Relaxed structures from a DFT study of interstitial H in Al7BN8 (Cm)

They can include metastable forms and reference structures, such as a clean host or a free molecule. Learned potentials proposed many of the starting structures, and made any amorphous part.

A periodic cell (Al105B15HN120, charge +1), relaxed in r2SCAN:
241
Lattice="9.7746 -9.1373 5.2844 -9.7746 -9.1373 -5.2844 4.8652 -9.1373 -10.5552" pbc="T T T"
Al 0.057 -22.859 -13.136
Al 0.052 -19.789 -13.129
N -1.863 -19.676 -13.083
N -1.869 -16.884 -13.082
Al 0.042 -16.76 -13.118
Al -4.838 -16.744 -13.137
Al 0.054 -13.7 -13.144
N 0.806 -21.322 -12.297
B -2.45 -18.28 -12.276
N 0.644 -18.275 -12.273
N -4.245 -15.232 -12.277
Al -2.404 -15.238 -12.269
N 0.812 -15.228 -12.291
N 2.964 -21.319 -10.684
N -1.917 -18.285 -10.684
N 2.973 -15.231 -10.672
N -1.896 -12.242 -10.749
Al -0.016 -18.282 -10.554
Al -4.9 -15.232 -10.559
Al 0.008 -12.207 -10.581
N 3.111 -24.369 -10.531
Al 0.118 -21.323 -10.535
N 3.127 -18.279 -10.533
N -1.755 -15.255 -10.549
Al 0.121 -15.243 -10.536
N 3.146 -12.198 -10.545
Al -2.391 -13.773 -9.663
N 0.667 -10.708 -9.695
Al 2.531 -10.695 -9.677
N 5.476 -25.911 -9.631
Al 2.482 -22.874 -9.645
N 5.473 -22.816 -9.637
N 0.605 -19.777 -9.634
Al 2.487 -19.767 -9.642
N 5.489 -19.824 -9.634
N 0.609 -16.787 -9.635
Al 2.491 -16.79 -9.641
N -4.285 -16.73 -9.642
Al -2.401 -16.738 -9.649
N 5.491 -16.729 -9.632
N -4.271 -13.733 -9.639
N 0.61 -13.693 -9.637
Al 2.498 -13.678 -9.642
N 5.499 -13.736 -9.633
N 5.479 -10.633 -9.635
N -1.664 -10.997 -8.048
Al 4.942 -22.858 -7.857
Al 0.07 -19.815 -7.855
Al 4.958 -19.791 -7.855
Al 9.838 -19.81 -7.857
Al 0.07 -16.765 -7.857
Al 4.958 -16.774 -7.854
Al 9.836 -16.741 -7.853
Al 0.083 -13.769 -7.861
Al -4.817 -13.698 -7.864
Al 4.962 -13.703 -7.856
Al 0.213 -10.762 -7.92
Al -4.786 -10.657 -7.851
Al 4.943 -10.677 -7.854
N 3.023 -22.973 -7.795
N 7.91 -22.736 -7.819
N 7.921 -19.927 -7.799
N 3.041 -19.679 -7.798
N 3.043 -16.892 -7.797
N -1.849 -16.662 -7.804
N 7.919 -16.631 -7.79
N -1.838 -13.947 -7.813
N 7.915 -13.838 -7.789
N 3.049 -13.601 -7.796
N -6.698 -10.763 -7.796
N 3.021 -10.796 -7.808
N 3.012 -7.497 -7.794
H -1.995 -10.193 -7.517
B 7.342 -21.356 -7.013
N 0.66 -21.323 -6.986
Al 2.499 -21.32 -6.975
N 5.701 -21.329 -7.012
N 10.429 -21.329 -7.009
N 0.827 -18.289 -7.01
B 2.456 -18.285 -6.999
N 5.549 -18.282 -6.981
Al 7.39 -18.278 -6.977
N 10.584 -18.273 -7.012
B -2.421 -15.271 -7.023
N 0.668 -15.263 -6.987
N -4.066 -15.236 -7.022
Al 2.506 -15.249 -6.979
N 5.706 -15.238 -7.008
B 7.33 -15.24 -6.993
N 10.416 -15.231 -6.983
Al -2.375 -12.367 -6.994
B -7.305 -12.184 -6.992
N -4.204 -12.176 -6.997
N 0.862 -12.25 -7.007
B 2.466 -12.231 -6.986
N 5.536 -12.187 -6.991
Al 7.377 -12.186 -6.977
N 0.613 -9.19 -7.025
Al 2.481 -9.151 -6.988
N 5.691 -9.141 -7.013
N -4.043 -9.041 -6.965
B -2.602 -8.633 -6.728
N 2.987 -18.279 -5.393
N 12.75 -18.262 -5.399
N -1.903 -15.235 -5.4
N 7.855 -15.241 -5.375
N -6.782 -12.181 -5.4
N 2.981 -12.192 -5.392
N -1.942 -9.046 -5.407
N 2.972 -6.088 -5.396
Al 5.009 -21.326 -5.253
Al 0.13 -18.279 -5.256
Al 4.881 -18.279 -5.271
Al 9.911 -18.287 -5.253
Al -0.005 -15.242 -5.276
Al 5.011 -15.225 -5.255
Al 9.754 -15.231 -5.268
Al -4.887 -12.184 -5.28
N -1.751 -12.175 -5.277
Al 0.133 -12.192 -5.266
Al 4.878 -12.184 -5.273
N 8.016 -12.186 -5.252
N -6.65 -9.132 -5.255
Al -0.004 -9.126 -5.292
N 3.115 -9.14 -5.262
Al 4.999 -9.141 -5.256
N 3.139 -21.315 -5.247
N 8.024 -18.293 -5.227
N 3.137 -15.234 -5.25
Al -4.798 -9.121 -5.204
Al 0.127 -6.076 -5.246
Al 7.394 -19.859 -4.483
Al 2.501 -19.824 -4.357
Al -2.389 -16.786 -4.369
Al 7.362 -16.795 -4.354
N 0.614 -16.734 -4.353
Al 2.488 -16.725 -4.37
Al 12.248 -16.721 -4.356
N -4.266 -13.677 -4.362
Al -2.383 -13.679 -4.361
N 0.606 -13.737 -4.358
Al 2.49 -13.745 -4.362
N 5.497 -13.681 -4.35
Al 7.376 -13.671 -4.364
N 10.376 -13.735 -4.351
N -4.276 -10.677 -4.363
Al -2.407 -10.69 -4.376
N 5.491 -10.686 -4.355
Al 7.373 -10.696 -4.363
Al -7.282 -10.631 -4.365
N 0.586 -10.628 -4.374
Al 2.483 -10.632 -4.37
Al -7.289 -7.639 -4.364
N 0.603 -7.638 -4.365
Al 2.492 -7.645 -4.366
N 0.618 -4.535 -4.351
Al 2.497 -4.531 -4.36
N 0.623 -19.821 -4.348
N 5.527 -19.773 -4.343
N 5.492 -16.778 -4.343
N 10.351 -16.733 -4.334
N -4.278 -7.568 -4.343
Al -2.402 -7.504 -4.291
Al 0.071 -16.763 -2.578
Al 9.847 -16.769 -2.553
Al 4.915 -16.679 -2.59
Al 0.073 -13.693 -2.579
Al 4.944 -13.69 -2.578
Al 9.85 -13.69 -2.573
Al 0.068 -10.667 -2.583
Al 4.95 -10.641 -2.579
Al 0.086 -7.602 -2.574
Al 4.955 -7.629 -2.578
Al 0.085 -4.574 -2.572
N -1.844 -16.875 -2.524
N 3.027 -16.618 -2.519
N 3.031 -13.827 -2.518
N -1.845 -13.58 -2.522
N 7.932 -13.552 -2.521
N -1.848 -10.774 -2.54
N 7.923 -10.788 -2.514
N 3.031 -10.533 -2.527
N 3.036 -7.739 -2.523
N -1.833 -7.48 -2.497
N -1.832 -4.691 -2.517
N 3.049 -4.437 -2.514
N 7.88 -16.835 -2.433
N 0.666 -18.272 -1.715
Al 2.499 -18.267 -1.702
Al -2.384 -15.231 -1.704
N 0.818 -15.227 -1.732
B 2.442 -15.22 -1.713
N 5.537 -15.198 -1.705
N 10.58 -15.234 -1.722
B 12.22 -15.228 -1.707
Al 7.37 -15.119 -1.668
B -2.433 -12.189 -1.722
N 0.655 -12.178 -1.72
Al 2.495 -12.176 -1.702
N 5.708 -12.17 -1.733
B 7.343 -12.153 -1.718
Al -2.38 -9.137 -1.698
N 0.824 -9.138 -1.739
B 2.454 -9.136 -1.719
N 5.542 -9.137 -1.711
Al 7.382 -9.149 -1.694
B -2.421 -6.083 -1.7
N 0.67 -6.088 -1.714
Al 2.51 -6.091 -1.697
Al -2.373 -3.046 -1.708
N 0.845 -3.038 -1.736
N 2.974 -15.227 -0.121
N 7.872 -12.168 -0.113
N 2.985 -9.137 -0.122
Al 0.004 -18.268 -0.001
Al 0.122 -15.228 0.024
Al 4.868 -15.21 0.012
N 8.019 -15.197 0.045
Al -0.001 -12.179 -0.002
N 3.139 -12.183 0.021
Al 5.016 -12.174 0.025
Al 9.773 -12.175 0.013
Al 0.139 -9.139 0.023
Al 4.884 -9.135 0.004
N 8.029 -9.138 0.028
Al 0.009 -6.094 0.004
N 3.151 -6.093 0.027
Al 5.028 -6.096 0.023
Al 0.153 -3.053 0.021
Al 2.488 -13.672 0.905
N 5.506 -13.723 0.922
Al 7.385 -13.703 0.934
Al 2.504 -10.691 0.913
N 5.505 -10.63 0.923
Al 7.384 -10.619 0.922
Al 2.507 -7.583 0.914
N 5.506 -7.641 0.926
Al 2.511 -4.607 0.918
Al 9.851 -10.646 2.709
N 7.937 -10.533 2.765
B 7.352 -9.132 3.559

A periodic cell (Al105B15HN120, charge -1), relaxed in r2SCAN:
241
Lattice="9.7746 -9.1373 5.2844 -9.7746 -9.1373 -5.2844 4.8652 -9.1373 -10.5552" pbc="T T T"
Al 0.068 -22.855 -13.137
Al 0.053 -19.79 -13.137
N -1.865 -19.68 -13.08
N -1.863 -16.88 -13.084
Al 0.054 -16.766 -13.141
Al -4.822 -16.744 -13.139
Al 0.054 -13.693 -13.141
N 0.816 -21.32 -12.295
B -2.447 -18.282 -12.281
N 0.644 -18.277 -12.275
N -4.236 -15.229 -12.277
Al -2.394 -15.23 -12.263
N 0.791 -15.23 -12.306
N 2.969 -21.322 -10.68
N -1.915 -18.277 -10.682
N 2.929 -15.229 -10.732
N -1.915 -12.181 -10.682
Al -0.014 -18.277 -10.557
Al -4.896 -15.229 -10.56
Al -0.014 -12.182 -10.557
N 3.126 -24.367 -10.533
Al 0.116 -21.323 -10.54
N 3.127 -18.275 -10.533
N -1.757 -15.229 -10.538
Al 0.125 -15.229 -10.539
Al 4.835 -15.23 -10.467
N 3.128 -12.183 -10.533
N 5.527 -16.767 -9.654
N 5.527 -13.692 -9.654
N 5.488 -25.912 -9.635
Al 2.491 -22.874 -9.642
N 5.488 -22.821 -9.635
N 0.602 -19.777 -9.638
Al 2.486 -19.767 -9.642
N 5.489 -19.833 -9.637
N 0.602 -16.78 -9.64
Al 2.492 -16.781 -9.63
N -4.279 -16.728 -9.642
Al -2.397 -16.72 -9.649
N -4.279 -13.73 -9.642
Al -2.396 -13.738 -9.649
N 0.602 -13.679 -9.64
Al 2.492 -13.677 -9.63
N 0.602 -10.682 -9.638
Al 2.486 -10.691 -9.641
N 5.488 -10.625 -9.637
H 4.004 -15.23 -8.634
Al 4.952 -22.852 -7.855
Al 0.059 -19.821 -7.859
Al 4.942 -19.769 -7.859
Al 9.828 -19.807 -7.852
Al 0.078 -16.747 -7.857
Al 4.89 -16.685 -7.898
Al 9.843 -16.742 -7.853
Al 4.89 -13.774 -7.898
Al -4.816 -13.695 -7.862
Al 0.078 -13.712 -7.858
Al -4.813 -10.671 -7.868
Al 4.941 -10.69 -7.859
Al 0.059 -10.638 -7.859
N 3.035 -22.976 -7.796
N 7.912 -22.717 -7.799
N 7.91 -19.916 -7.796
N 3.025 -19.704 -7.801
N 2.965 -16.988 -7.755
N -1.845 -16.627 -7.806
N 7.939 -16.627 -7.798
N -1.846 -13.831 -7.806
N 7.939 -13.831 -7.797
N 2.965 -13.471 -7.755
N -6.729 -10.786 -7.804
N 3.025 -10.754 -7.8
N -1.856 -10.529 -7.808
N 3.035 -7.483 -7.796
N 0.651 -21.328 -6.988
Al 2.494 -21.333 -6.979
N 5.698 -21.313 -7.014
B 7.327 -21.315 -6.996
N 10.419 -21.319 -6.99
N 0.787 -18.298 -7.009
B 2.429 -18.287 -7.002
Al 7.358 -18.256 -6.988
N 10.591 -18.277 -7.01
N 5.516 -18.239 -7.014
N -4.061 -15.229 -7.021
B -2.43 -15.229 -7.006
N 0.67 -15.229 -7.006
Al 2.528 -15.23 -7.034
N 5.76 -15.229 -6.982
B 7.344 -15.23 -6.983
N 10.433 -15.23 -6.988
B -7.313 -12.183 -7
N -4.222 -12.182 -7.003
Al -2.381 -12.183 -6.988
N 0.787 -12.161 -7.009
B 2.428 -12.172 -7.002
N 5.516 -12.22 -7.014
Al 7.357 -12.203 -6.987
N -4.067 -9.137 -7.02
B -2.436 -9.136 -7.004
N 0.651 -9.13 -6.988
Al 2.493 -9.126 -6.978
N 5.698 -9.146 -7.014
N 2.969 -18.291 -5.385
N 12.744 -18.275 -5.395
N -1.897 -15.229 -5.409
N 7.885 -15.23 -5.38
N -6.773 -12.176 -5.408
N 2.969 -12.168 -5.385
N -1.908 -9.138 -5.405
N 2.978 -6.092 -5.393
N 3.129 -21.326 -5.25
Al 5.007 -21.318 -5.257
Al 0.124 -18.281 -5.254
Al 4.87 -18.265 -5.293
N 8.013 -18.271 -5.261
Al 9.891 -18.273 -5.256
Al 0.006 -15.229 -5.292
N 3.148 -15.229 -5.284
Al 5.029 -15.229 -5.259
Al 9.773 -15.229 -5.27
Al -4.88 -12.181 -5.285
N -1.754 -12.181 -5.257
Al 0.123 -12.178 -5.254
Al 4.87 -12.193 -5.293
N 8.013 -12.187 -5.261
N -6.633 -9.137 -5.264
Al -4.756 -9.138 -5.263
Al -0.008 -9.133 -5.271
Al 5.007 -9.14 -5.257
N 3.129 -9.132 -5.25
Al 0.127 -6.092 -5.249
N 0.609 -19.828 -4.355
Al 2.492 -19.834 -4.36
N 5.493 -19.767 -4.365
Al 7.372 -19.76 -4.371
Al -2.382 -16.781 -4.372
N 5.498 -16.779 -4.353
Al 7.379 -16.783 -4.364
N 0.616 -16.726 -4.364
Al 2.5 -16.719 -4.386
Al 12.265 -16.722 -4.358
N -4.262 -13.68 -4.364
Al -2.382 -13.677 -4.372
N 0.616 -13.732 -4.364
Al 2.5 -13.739 -4.385
N 5.498 -13.679 -4.353
Al 7.379 -13.676 -4.365
N -4.269 -10.684 -4.36
Al -2.389 -10.691 -4.366
N 5.493 -10.692 -4.365
Al 7.372 -10.697 -4.371
Al -7.271 -10.629 -4.372
N 0.609 -10.631 -4.355
Al 2.493 -10.625 -4.359
Al -7.271 -7.648 -4.373
N -4.272 -7.59 -4.364
Al -2.389 -7.584 -4.37
Al 2.49 -7.645 -4.357
Al 2.49 -4.539 -4.357
N 10.385 -16.73 -4.35
N 10.385 -13.729 -4.35
N 0.609 -7.637 -4.346
N 0.609 -4.547 -4.346
Al 0.081 -16.763 -2.585
Al 9.843 -16.761 -2.572
Al 4.958 -16.739 -2.58
Al 0.081 -13.696 -2.585
Al 4.958 -13.718 -2.58
Al 9.842 -13.698 -2.572
Al 0.077 -10.672 -2.578
Al 4.961 -10.65 -2.583
Al 0.072 -7.596 -2.56
Al 4.959 -7.625 -2.577
Al 0.072 -4.587 -2.56
N -1.836 -16.877 -2.528
N 7.925 -16.876 -2.519
N 3.04 -16.625 -2.53
N 3.041 -13.834 -2.53
N -1.836 -13.582 -2.528
N 7.925 -13.582 -2.519
N -1.841 -10.785 -2.522
N 7.918 -10.792 -2.523
N 3.045 -10.534 -2.519
N 3.041 -7.734 -2.514
N -1.847 -7.496 -2.533
N -1.847 -4.688 -2.533
N 3.041 -4.449 -2.515
N 0.667 -18.273 -1.718
Al 2.507 -18.274 -1.708
Al -2.368 -15.229 -1.707
N 0.83 -15.229 -1.74
B 2.46 -15.229 -1.725
N 5.547 -15.229 -1.714
Al 7.387 -15.229 -1.701
N 10.592 -15.229 -1.725
B 12.225 -15.23 -1.709
B -2.421 -12.183 -1.722
N 0.667 -12.186 -1.717
Al 2.507 -12.184 -1.708
N 5.708 -12.184 -1.736
B 7.338 -12.185 -1.719
Al -2.379 -9.135 -1.704
N 0.831 -9.143 -1.738
B 2.461 -9.138 -1.715
N 5.552 -9.139 -1.719
Al 7.393 -9.138 -1.704
B -2.435 -6.092 -1.717
N 0.644 -6.092 -1.674
Al 2.486 -6.091 -1.683
Al -2.379 -3.049 -1.704
N 0.831 -3.04 -1.738
N 2.985 -15.229 -0.122
N 7.866 -12.183 -0.12
N 3.002 -9.145 -0.124
Al 0.003 -18.272 -0.001
Al 0.137 -15.229 0.018
Al 4.884 -15.23 0.001
N 8.023 -15.229 0.025
Al 0.003 -12.187 0
N 3.142 -12.185 0.02
Al 5.019 -12.184 0.022
Al 9.766 -12.189 0.013
Al 0.144 -9.147 0.019
Al 4.895 -9.141 -0.001
N 8.021 -9.139 0.027
N 3.156 -6.092 0.029
Al 5.027 -6.092 0.022
Al 0.144 -3.037 0.02
Al 2.503 -13.673 0.911
N 5.503 -13.732 0.92
Al 7.385 -13.737 0.915
Al 2.504 -10.692 0.912
N 5.506 -10.638 0.925
Al 7.387 -10.63 0.918
Al 2.515 -7.589 0.914
N 5.513 -7.641 0.921
Al 2.515 -4.595 0.914
Al 9.851 -10.65 2.707
N 7.934 -10.537 2.762
B 7.354 -9.139 3.563

A periodic cell (Al105B15HN120, atomic moments summing to 0.6 μB), relaxed in r2SCAN:
241
Lattice="9.7746 -9.1373 5.2844 -9.7746 -9.1373 -5.2844 4.8652 -9.1373 -10.5552" pbc="T T T"
Al 0.061 -22.859 -13.138
Al 0.056 -19.788 -13.137
N -1.861 -19.679 -13.082
N -1.868 -16.887 -13.08
Al 0.045 -16.76 -13.119
Al -4.838 -16.748 -13.137
Al 0.056 -13.702 -13.143
N 0.805 -21.322 -12.296
B -2.448 -18.281 -12.279
N 0.644 -18.277 -12.272
N -4.245 -15.236 -12.279
Al -2.404 -15.239 -12.271
N 0.811 -15.228 -12.287
N -1.904 -12.242 -10.773
N 2.963 -21.321 -10.681
N -1.916 -18.287 -10.685
N 2.973 -15.231 -10.667
Al -0.016 -18.283 -10.555
Al -4.9 -15.234 -10.561
Al 0 -12.197 -10.578
N 3.115 -24.369 -10.533
Al 0.117 -21.325 -10.536
N 3.125 -18.28 -10.536
N -1.758 -15.256 -10.549
Al 0.118 -15.24 -10.534
N 3.146 -12.2 -10.543
Al -2.402 -16.738 -9.65
Al -2.387 -13.766 -9.661
N 0.676 -10.701 -9.7
Al 2.533 -10.695 -9.672
N 5.476 -25.913 -9.63
Al 2.479 -22.877 -9.646
N 5.476 -22.819 -9.64
N 0.604 -19.779 -9.636
Al 2.486 -19.768 -9.643
N 5.486 -19.825 -9.637
N 0.608 -16.787 -9.636
Al 2.489 -16.79 -9.642
N -4.286 -16.734 -9.645
N 5.489 -16.731 -9.633
N -4.27 -13.736 -9.642
N 0.604 -13.688 -9.637
Al 2.491 -13.677 -9.64
N 5.501 -13.738 -9.634
N 5.482 -10.64 -9.635
N -1.653 -11.037 -8.079
Al 4.941 -22.862 -7.86
Al 0.069 -19.816 -7.857
Al 4.956 -19.792 -7.856
Al 9.836 -19.813 -7.858
Al 0.068 -16.758 -7.857
Al 4.956 -16.773 -7.852
Al 9.837 -16.744 -7.853
Al -4.814 -13.697 -7.864
Al 0.069 -13.748 -7.86
Al 4.964 -13.706 -7.856
Al 0.182 -10.758 -7.926
Al 4.947 -10.679 -7.855
N 3.023 -22.975 -7.8
N 7.911 -22.742 -7.827
N 7.918 -19.926 -7.807
N 3.037 -19.679 -7.798
N 3.04 -16.889 -7.797
N -1.851 -16.666 -7.807
N 7.92 -16.634 -7.793
N -1.852 -13.957 -7.8
N 7.92 -13.837 -7.794
N 3.053 -13.597 -7.799
N -6.709 -10.777 -7.8
N 3.031 -10.793 -7.805
Al -4.783 -10.651 -7.848
N 3.015 -7.5 -7.797
H -2.019 -10.076 -7.528
B 7.338 -21.357 -7.022
N 0.659 -21.325 -6.991
Al 2.499 -21.324 -6.979
N 5.695 -21.332 -7.021
N 10.43 -21.329 -7.008
N 0.824 -18.286 -7.012
B 2.454 -18.283 -6.996
N 5.547 -18.283 -6.985
Al 7.388 -18.28 -6.974
N 10.587 -18.276 -7.015
B -2.427 -15.27 -7.018
N 0.664 -15.251 -6.992
N -4.072 -15.242 -7.022
Al 2.504 -15.242 -6.981
N 5.707 -15.238 -7.007
B 7.334 -15.239 -6.989
N 10.42 -15.232 -6.986
Al -2.375 -12.342 -7.002
B -7.306 -12.183 -7.002
N -4.21 -12.183 -6.997
N 0.87 -12.237 -7.005
B 2.468 -12.22 -6.987
N 5.54 -12.189 -6.992
Al 7.38 -12.189 -6.979
N 0.609 -9.189 -7.022
Al 2.47 -9.152 -6.99
N -4.112 -9.06 -6.972
N 5.694 -9.144 -7.015
B -2.545 -8.808 -6.821
N 2.986 -18.28 -5.394
N 12.757 -18.267 -5.401
N -1.907 -15.24 -5.397
N 7.857 -15.242 -5.387
N -6.783 -12.184 -5.404
N 2.988 -12.191 -5.391
N 2.974 -6.094 -5.399
N 3.138 -21.323 -5.252
Al 5.011 -21.327 -5.256
Al 0.129 -18.28 -5.256
Al 4.886 -18.279 -5.268
Al 9.906 -18.287 -5.254
Al -0.008 -15.238 -5.279
N 3.136 -15.234 -5.253
Al 5.014 -15.233 -5.252
Al 9.755 -15.237 -5.271
Al -4.884 -12.18 -5.282
N -1.751 -12.178 -5.275
Al 0.131 -12.189 -5.266
Al 4.882 -12.188 -5.274
N 8.014 -12.188 -5.253
Al -9.764 -9.135 -5.286
N -1.932 -9.059 -5.338
Al -0.027 -9.135 -5.288
N 3.117 -9.142 -5.267
Al 4.998 -9.143 -5.261
Al 0.119 -6.088 -5.252
N 8.021 -18.294 -5.232
N -6.659 -9.135 -5.248
Al -4.794 -9.113 -5.225
Al 7.395 -19.864 -4.473
N 0.623 -19.825 -4.354
Al 2.503 -19.831 -4.359
N 5.521 -19.778 -4.35
Al -2.388 -16.789 -4.366
N 0.613 -16.732 -4.357
Al 2.491 -16.723 -4.369
Al 12.253 -16.724 -4.36
N -4.266 -13.68 -4.363
Al -2.384 -13.675 -4.368
N 0.609 -13.736 -4.36
Al 2.491 -13.744 -4.367
N 5.498 -13.684 -4.353
Al 7.378 -13.677 -4.359
N 10.373 -13.738 -4.351
N -4.28 -10.675 -4.365
Al -2.401 -10.676 -4.384
N 5.492 -10.686 -4.359
Al 7.374 -10.697 -4.363
Al -7.278 -10.633 -4.366
N 0.599 -10.633 -4.37
Al 2.485 -10.632 -4.373
Al -7.286 -7.642 -4.365
N 0.607 -7.642 -4.365
Al 2.487 -7.65 -4.371
N 0.618 -4.543 -4.356
Al 2.496 -4.539 -4.365
N 5.49 -16.78 -4.34
Al 7.369 -16.794 -4.339
N 10.366 -16.736 -4.345
N -4.288 -7.568 -4.337
Al -2.407 -7.531 -4.312
Al 0.076 -16.767 -2.58
Al 9.825 -16.773 -2.566
Al 4.922 -16.699 -2.57
Al 0.072 -13.694 -2.582
Al 4.948 -13.701 -2.577
Al 9.843 -13.696 -2.571
Al 0.067 -10.671 -2.587
Al 4.951 -10.648 -2.581
Al 0.078 -7.601 -2.58
Al 4.953 -7.632 -2.581
Al 0.083 -4.58 -2.577
N -1.84 -16.879 -2.523
N 7.901 -16.789 -2.477
N 3.02 -16.615 -2.521
N 3.032 -13.827 -2.524
N -1.844 -13.58 -2.525
N 7.925 -13.547 -2.513
N -1.85 -10.783 -2.535
N 7.926 -10.79 -2.518
N 3.033 -10.534 -2.529
N 3.034 -7.742 -2.528
N -1.839 -7.472 -2.493
N -1.833 -4.692 -2.517
N 3.049 -4.444 -2.521
N 0.668 -18.277 -1.717
Al 2.507 -18.272 -1.7
Al -2.38 -15.231 -1.707
N 0.815 -15.228 -1.737
B 2.444 -15.227 -1.72
N 5.534 -15.203 -1.703
Al 7.373 -15.155 -1.678
N 10.584 -15.239 -1.726
B 12.213 -15.234 -1.711
B -2.43 -12.183 -1.726
N 0.656 -12.18 -1.721
Al 2.497 -12.18 -1.708
N 5.706 -12.174 -1.734
B 7.344 -12.169 -1.721
Al 7.382 -9.153 -1.696
Al -2.38 -9.136 -1.705
N 0.821 -9.138 -1.742
B 2.452 -9.138 -1.725
N 5.54 -9.141 -1.715
B -2.42 -6.091 -1.705
N 0.67 -6.092 -1.714
Al 2.51 -6.094 -1.702
Al -2.372 -3.048 -1.707
N 0.84 -3.044 -1.739
N 2.974 -15.232 -0.125
N 7.873 -12.174 -0.114
N 2.982 -9.138 -0.126
Al 0.126 -15.231 0.02
Al 4.872 -15.217 0.011
N 8.017 -15.204 0.045
Al -0.003 -12.183 -0.003
N 3.138 -12.183 0.016
Al 5.016 -12.178 0.023
Al 9.772 -12.182 0.01
Al 0.137 -9.14 0.019
Al 4.882 -9.137 0.001
N 8.027 -9.141 0.028
Al 0.008 -6.095 0.003
N 3.147 -6.096 0.024
Al 5.025 -6.096 0.021
Al 0.152 -3.056 0.019
Al 2.492 -13.677 0.898
N 5.505 -13.724 0.922
Al 7.384 -13.715 0.93
Al 2.502 -10.693 0.908
N 5.505 -10.632 0.92
Al 7.385 -10.626 0.919
Al 2.506 -7.587 0.914
N 5.505 -7.643 0.924
Al 2.513 -4.607 0.914
Al 9.854 -10.649 2.705
N 7.939 -10.535 2.762
B 7.355 -9.136 3.561

A periodic cell (Al42B6HN48, charge +1), relaxed in r2SCAN:
97
Lattice="9.7657 0 0.0055 4.8829 -9.1373 0.0027 -0.0177 0 -10.5579" pbc="T T T"
Al 4.983 -6.092 -10.552
Al 9.749 -6.095 -10.55
Al 4.869 -3.068 -10.554
N 3.113 -0.015 -10.553
N 12.878 -6.104 -10.53
N 7.996 -3.058 -10.532
Al 9.867 -3.071 -10.548
Al 4.99 -0.013 -10.543
N 5.47 -7.648 -9.663
Al 7.343 -7.63 -9.742
Al 12.229 -7.596 -9.659
Al 7.348 -1.567 -9.662
Al 2.459 -1.536 -9.743
N 10.352 -1.514 -9.662
N 10.349 -7.606 -9.631
Al 2.47 -4.623 -9.642
N 5.476 -4.56 -9.631
N 10.359 -4.604 -9.627
Al 7.355 -4.541 -9.64
N 5.467 -1.556 -9.633
N 7.863 -7.807 -7.871
Al 9.825 -7.653 -7.857
Al 4.901 -7.581 -7.899
Al 4.933 -4.587 -7.859
Al 9.816 -4.576 -7.856
Al 9.782 -1.583 -7.898
Al 4.943 -1.511 -7.86
N 2.982 -1.365 -7.874
N 12.768 -7.505 -7.808
N 3.015 -4.695 -7.798
N 7.898 -4.472 -7.796
N 7.882 -1.66 -7.809
B 2.295 -0.018 -7.57
N 0.838 -0.014 -7.116
N 5.522 -6.11 -7.008
Al 7.352 -6.119 -6.982
N 10.559 -6.112 -7.016
B 12.202 -6.101 -6.995
B 7.318 -3.064 -6.997
N 10.403 -3.052 -7.003
Al 2.468 -3.049 -6.982
N 5.677 -3.05 -7.019
Al 7.355 -0.012 -6.981
N 5.495 -0.013 -6.948
H 2.692 -0.005 -5.817
N 12.747 -6.103 -5.413
N 7.864 -3.064 -5.416
Al 4.878 -6.102 -5.287
N 8.015 -6.127 -5.26
Al 5.018 -3.052 -5.252
Al 9.759 -3.061 -5.282
N 3.133 -3.036 -5.261
Al 0.146 -0.012 -5.279
N 8.037 -0.014 -5.271
Al 9.901 -6.11 -5.25
Al 4.969 -0.013 -5.174
N 3.116 -0.012 -4.893
Al 12.293 -7.65 -4.358
N 5.505 -7.603 -4.368
Al 2.498 -4.558 -4.382
N 5.498 -4.61 -4.369
Al 7.381 -4.607 -4.377
N 10.381 -4.552 -4.365
N 10.388 -1.558 -4.366
Al 7.411 -1.515 -4.36
N 10.428 -7.623 -4.324
N 5.546 -1.539 -4.325
Al 7.376 -7.516 -4.226
Al 2.492 -1.644 -4.229
Al 4.954 -7.637 -2.578
Al 9.864 -7.6 -2.555
Al 4.967 -4.571 -2.584
Al 9.847 -4.59 -2.582
Al 4.98 -1.562 -2.556
Al 9.838 -1.526 -2.576
N 12.815 -7.755 -2.514
N 7.93 -4.703 -2.533
N 3.049 -4.465 -2.538
N 7.933 -1.409 -2.516
N 7.94 -7.457 -2.446
N 3.055 -1.71 -2.448
N 5.71 -6.101 -1.741
B 7.352 -6.093 -1.704
N 10.437 -6.089 -1.7
Al 12.274 -6.101 -1.703
B 2.471 -3.073 -1.707
N 5.557 -3.072 -1.703
Al 7.393 -3.064 -1.706
N 10.595 -3.059 -1.738
N 0.673 -0.013 -1.735
Al 2.51 -0.013 -1.718
N 5.709 -0.011 -1.734
B 7.343 -0.013 -1.721
N 7.868 -6.075 -0.118
N 2.988 -3.09 -0.121
N 7.856 -0.013 -0.125
Al 9.751 -0.012 -0.022
